Ti3Ta6Mo2W (Immm)

Ti3Ta6Mo2W was modelled from TiTa2Mo (Immm; itself a constructed crystal) by replacing 33.3% of the Mo by W in an ordered pattern.

Method
The geometry is from r2SCAN (500 eV cutoff) under symmetry constraints. Values from the hybrid HSE06 and PBEsol follow a separate relaxation.

Computing times, on virtual CPUs of a shared Intel Xeon server
Method | k-points | One run
r2SCAN | 7×7×7 | 3.7 min on 2 CPUs
PBEsol | 7×7×7 | 2.1 min on 2 CPUs
r2SCAN+SOC | 7×7×7 | 14 min on 4 CPUs
HSE06 | 7×7×7 | 5.3 min on 16 CPUs
One run is the wall time to compute the 12-atom cell from scratch, at fixed geometry with those k-points, plus any analysis of its bands, orbitals and charges, which differs between methods.

HSE06 tends to make a metal's bands too wide and its moments too large, so a GGA is often nearer to measurement. The density of states is a broadened average over interpolated bands, and can be 20% or more from the value at the Fermi level itself. The k-mesh alone can make changes of about 3% in the density of states, so its trend here is hardly resolved.

Properties
Property | r2SCAN | HSE06 | PBEsol
Formation energy (eV/atom) | −0.047 | −0.042 | −0.048
Volume per atom (Å³) | 17.14 | 17.13 | 16.73
Bulk modulus (GPa) | n/a | n/a | 194
Density of states within 0.4 eV of E_F (states/eV per atom) | 1.10 | 0.87 | 1.16
Shear modulus (GPa) | n/a | n/a | 73
Debye temperature from elasticity (K) | n/a | n/a | 307

It has no band gap in r2SCAN, and the states at the Fermi level are mainly Ta d and Ti d. It has none in HSE06 either. The machine-learned potential PET-OMAD-S disagrees on the shear modulus, giving 43 GPa.

Stability
At 0 K, r2SCAN finds no imaginary vibration at the zone centre.

Structure
The crystal is orthorhombic (Immm). Its primitive cell in extended XYZ format, in Å:
12
Lattice="0 4.6249 0 4.8748 -2.3124 4.5618 4.8748 2.3124 -4.5618" pbc="T T T"
Ti 9.749 0 0
Ti 3.25 0 0
Ti 6.501 0 0
W 8.125 2.312 0
Mo 1.618 2.312 0
Mo 4.882 2.312 0
Ta 4.879 0 2.405
Ta 3.25 2.312 -2.158
Ta 6.495 2.312 -2.157
Ta 3.25 2.312 2.158
Ta 6.495 2.312 2.157
Ta 4.879 4.625 -2.405